Relaxed structures: Fm-3m Ag(111) on R-3c LaAlO3(0001)

13 cells of Ag(111) on 4 of LaAlO3(0001), with [13-4] along [11-20]; the film is strained by +2.8% and +2.8% in the plane and −2.0% along its normal. The learned potential PET-MAD placed the film on the substrate, for up to three pairs of terminations. DFT then relaxed up to 6 Å on each side of the interface, with the rest of the substrate held and the rest of the film rigid, and the same atoms of each slab alone.

The interface (Ag65Al36La36O108), relaxed in r2SCAN+rVV10:
245
Lattice="-10.6992 0 0 5.3496 -9.2658 0 0 0 44.8" pbc="T T F"
O -0.601 -6.666 6.675
O -3.276 -2.033 6.675
La -2.653 -7.562 6.936
La -5.327 -2.929 6.936
O -3.919 -5.575 7.1
O -6.594 -0.942 7.1
O -6.629 -4.9 7.239
O -9.304 -0.268 7.239
Al -5.383 -5.928 8.117
Al -8.057 -1.295 8.117
Al -0.035 -6.225 8.214
Al -2.71 -1.592 8.214
O 0.151 -4.668 9.012
O -2.523 -0.035 9.012
O -4.107 -7.168 9.074
O 1.235 -7.094 9.069
O -6.658 -6.849 9.099
O -1.473 -6.817 9.136
La -7.983 -4.638 9.093
O -6.782 -2.535 9.074
O -1.44 -2.462 9.069
O -9.333 -2.216 9.099
O -4.148 -2.184 9.136
La -10.658 -0.005 9.093
La -2.711 -4.639 9.18
La -5.385 -0.006 9.18
O -5.099 -4.645 9.348
O -7.773 -0.012 9.348
Al 2.697 -7.733 10.067
Al 0.022 -3.1 10.067
Al -2.703 -7.703 10.259
Al -5.378 -3.07 10.259
O -3.957 -8.585 11.337
O 1.406 -8.623 11.252
O 4.046 -8.4 11.292
La -5.396 -6.215 11.309
O 2.552 -6.178 11.252
O -2.881 -6.119 11.262
O -6.632 -3.952 11.337
O -1.269 -3.99 11.252
O 1.371 -3.767 11.292
La -8.071 -1.582 11.309
O -5.556 -1.486 11.262
O -0.123 -1.545 11.252
O -1.255 -8.259 11.365
La 0.041 -6.147 11.351
O -3.93 -3.626 11.365
La -2.634 -1.514 11.351
Al 5.349 -9.264 12.373
Al -0.013 -9.248 12.382
Al -2.688 -4.616 12.382
Al 2.674 -4.631 12.373
O -5.199 -7.721 13.471
La -2.675 -7.721 13.471
O 0.151 -7.721 13.471
La 2.675 -7.721 13.471
O -6.762 -5.535 13.471
O -1.413 -5.535 13.471
O -4.087 -5.275 13.471
O 1.262 -5.275 13.471
O -7.874 -3.089 13.471
La -5.35 -3.089 13.471
O -2.524 -3.089 13.471
La 0 -3.089 13.471
O -9.437 -0.902 13.471
O -4.087 -0.902 13.471
O -6.762 -0.642 13.471
O -1.413 -0.642 13.471
Al -5.35 -6.177 14.56
Al 0 -6.177 14.56
Al -8.024 -1.544 14.56
Al -2.675 -1.544 14.56
O -1.262 -7.08 15.649
O 4.087 -7.08 15.649
O -3.937 -6.819 15.649
O 1.413 -6.819 15.649
O -5.5 -4.633 15.649
La -2.675 -4.633 15.649
O -0.15 -4.633 15.649
La 2.675 -4.633 15.649
O -3.937 -2.447 15.649
O 1.413 -2.447 15.649
O -6.612 -2.186 15.649
O -1.262 -2.186 15.649
O -8.175 0 15.649
La -5.35 0 15.649
O -2.825 0 15.649
La 0 0 15.649
Al -2.675 -7.721 16.738
Al 2.675 -7.721 16.738
Al -5.35 -3.089 16.738
Al 0 -3.089 16.738
O -1.413 -8.624 17.827
O 3.937 -8.624 17.827
O -4.087 -8.363 17.827
O 1.262 -8.363 17.827
La -5.35 -6.177 17.827
O -2.524 -6.177 17.827
La 0 -6.177 17.827
O 2.825 -6.177 17.827
O -4.087 -3.991 17.827
O 1.262 -3.991 17.827
O -6.762 -3.73 17.827
O -1.413 -3.73 17.827
La -8.024 -1.544 17.827
O -5.199 -1.544 17.827
La -2.675 -1.544 17.827
O 0.151 -1.544 17.827
Al -2.675 -4.633 18.916
Al 2.675 -4.633 18.916
Al -5.35 0 18.916
Al 0 0 18.916
O -5.5 -7.721 20.005
La -2.675 -7.721 20.005
O -0.15 -7.721 20.005
La 2.675 -7.721 20.005
O -3.937 -5.535 20.005
O 1.413 -5.535 20.005
O -6.612 -5.275 20.005
O -1.262 -5.275 20.005
O -8.175 -3.089 20.005
La -5.35 -3.089 20.005
O -2.825 -3.089 20.005
La 0 -3.089 20.005
O -6.612 -0.902 20.005
O -1.262 -0.902 20.005
O -9.287 -0.642 20.005
O -3.937 -0.642 20.005
Al -5.35 -6.18 21.111
Al 0.013 -6.198 21.106
Al -8.024 -1.55 21.108
Al -2.662 -1.565 21.102
O 1.255 -7.197 22.124
La -2.711 -4.662 22.137
O -1.417 -2.563 22.114
O 1.285 -2.237 22.149
La -5.387 -0.031 22.139
La -5.302 -9.23 22.167
O -4.046 -7.037 22.19
O 3.956 -6.863 22.157
O -1.414 -6.819 22.229
O 0.214 -4.7 22.245
La -7.978 -4.598 22.177
O -5.228 -4.635 22.233
O -6.722 -2.411 22.197
O -4.09 -2.192 22.231
O -2.465 -0.063 22.24
O -7.907 -0.002 22.222
Al 2.698 -7.738 23.236
Al 0.027 -3.105 23.23
Al -2.703 -7.712 23.397
Al -5.378 -3.084 23.411
O 2.419 -6.162 24.145
O -0.24 -1.522 24.119
La 0.019 -6.181 24.339
La -2.649 -1.556 24.32
O -4.055 -8.582 24.35
O 1.455 -8.639 24.368
O -1.25 -8.373 24.384
O 4.112 -8.258 24.443
La -5.371 -6.162 24.422
O -6.72 -3.972 24.372
O -1.222 -3.992 24.354
O -3.922 -3.74 24.414
O 1.439 -3.632 24.447
La -8.053 -1.519 24.412
O -2.813 -6.15 24.482
O -5.496 -1.519 24.49
Al 0.007 -9.217 25.276
Al -2.648 -4.592 25.276
Al 0.004 -0.219 25.346
Al 2.683 -4.861 25.371
O -9.431 -1.186 26.241
O -6.775 -5.862 26.279
O -1.493 -0.716 26.302
O 1.2 -5.313 26.358
La 2.655 -7.838 26.546
La 0.001 -3.163 26.55
O 0.439 -8.671 26.831
O -2.138 -4.121 26.829
Ag -0.753 -7.617 28.917
Ag -6.462 -6.08 28.944
Ag -5.285 -1.149 28.947
Ag -8.21 -0.444 28.906
Ag 4.996 -8.959 29.02
Ag -3.665 -6.888 28.972
Ag 1.325 -5.393 28.977
Ag -1.638 -4.785 29.03
Ag -4.474 -3.95 28.984
Ag -7.344 -3.243 28.984
Ag -2.385 -1.809 29.05
Ag 2.122 -8.283 29.382
Ag 0.526 -2.52 29.357
Ag -2.402 -8.008 31.235
Ag -0.34 -5.929 31.238
Ag -5.31 -7.28 31.285
Ag 2.567 -6.518 31.337
Ag -3.266 -5.197 31.288
Ag -6.088 -4.439 31.278
Ag -1.247 -3.118 31.33
Ag -4.081 -2.303 31.274
Ag -6.961 -1.596 31.259
Ag 0.371 -8.772 31.354
Ag 1.766 -3.799 31.358
Ag -9.766 -0.79 31.368
Ag -1.917 -0.269 31.375
Ag -1.17 -9.191 33.591
Ag -4.051 -8.478 33.591
Ag 3.768 -7.766 33.591
Ag 0.887 -7.053 33.591
Ag -1.993 -6.34 33.591
Ag -4.874 -5.627 33.591
Ag -7.754 -4.915 33.591
Ag 0.064 -4.202 33.591
Ag -2.816 -3.489 33.591
Ag -5.697 -2.776 33.591
Ag -8.577 -2.064 33.591
Ag -0.759 -1.351 33.591
Ag -3.639 -0.638 33.591
Ag 5.003 -8.948 35.897
Ag 2.123 -8.236 35.897
Ag -0.758 -7.523 35.897
Ag -3.638 -6.81 35.897
Ag -6.519 -6.097 35.897
Ag 1.3 -5.385 35.897
Ag -1.581 -4.672 35.897
Ag -4.461 -3.959 35.897
Ag -7.342 -3.246 35.897
Ag 0.477 -2.534 35.897
Ag -2.404 -1.821 35.897
Ag -5.284 -1.108 35.897
Ag -8.165 -0.395 35.897
Ag 0.477 -8.715 38.205
Ag -2.403 -8.002 38.205
Ag -5.284 -7.289 38.205
Ag 2.535 -6.576 38.205
Ag -0.346 -5.864 38.205
Ag -3.226 -5.151 38.205
Ag -6.107 -4.438 38.205
Ag 1.712 -3.725 38.205
Ag -1.169 -3.013 38.205
Ag -4.049 -2.3 38.205
Ag -6.93 -1.587 38.205
Ag -9.811 -0.874 38.205
Ag -1.992 -0.162 38.205

The strained slab of Fm-3m Ag(111) alone (Ag65), relaxed in r2SCAN+rVV10:
65
Lattice="-10.6992 0 0 5.3496 -9.2658 0 0 0 22.4" pbc="T T F"
Ag 5.006 -9.009 6.637
Ag 2.126 -8.296 6.637
Ag -0.754 -7.584 6.638
Ag -3.636 -6.871 6.637
Ag -6.516 -6.157 6.637
Ag 1.302 -5.445 6.637
Ag -1.578 -4.734 6.637
Ag -4.457 -4.019 6.637
Ag -7.339 -3.307 6.637
Ag 0.479 -2.594 6.637
Ag -2.401 -1.882 6.638
Ag -5.282 -1.17 6.638
Ag -8.161 -0.455 6.637
Ag 0.476 -8.778 8.908
Ag -2.405 -8.064 8.908
Ag -5.286 -7.352 8.908
Ag 2.534 -6.64 8.908
Ag -0.346 -5.927 8.908
Ag -3.228 -5.214 8.908
Ag -6.108 -4.5 8.908
Ag 1.71 -3.789 8.908
Ag -1.17 -3.077 8.908
Ag -4.051 -2.362 8.908
Ag -6.933 -1.65 8.908
Ag -9.812 -0.938 8.907
Ag -1.993 -0.226 8.908
Ag -1.17 -9.246 11.191
Ag -4.05 -8.533 11.191
Ag 3.768 -7.821 11.191
Ag 0.888 -7.108 11.191
Ag -1.993 -6.395 11.191
Ag -4.873 -5.682 11.191
Ag -7.754 -4.97 11.191
Ag 0.065 -4.257 11.191
Ag -2.816 -3.544 11.191
Ag -5.696 -2.831 11.191
Ag -8.577 -2.119 11.191
Ag -0.758 -1.406 11.191
Ag -3.639 -0.693 11.191
Ag 5.004 -9.003 13.498
Ag 2.123 -8.29 13.498
Ag -0.757 -7.578 13.498
Ag -3.638 -6.865 13.498
Ag -6.518 -6.152 13.498
Ag 1.3 -5.439 13.498
Ag -1.58 -4.727 13.498
Ag -4.461 -4.014 13.498
Ag -7.341 -3.301 13.498
Ag 0.477 -2.588 13.498
Ag -2.403 -1.876 13.498
Ag -5.284 -1.163 13.498
Ag -8.164 -0.45 13.498
Ag 0.478 -8.77 15.805
Ag -2.403 -8.057 15.805
Ag -5.284 -7.344 15.805
Ag 2.535 -6.631 15.805
Ag -0.346 -5.919 15.805
Ag -3.226 -5.206 15.805
Ag -6.107 -4.493 15.805
Ag 1.712 -3.78 15.805
Ag -1.169 -3.068 15.805
Ag -4.049 -2.355 15.805
Ag -6.93 -1.642 15.805
Ag -9.81 -0.929 15.805
Ag -1.992 -0.217 15.805
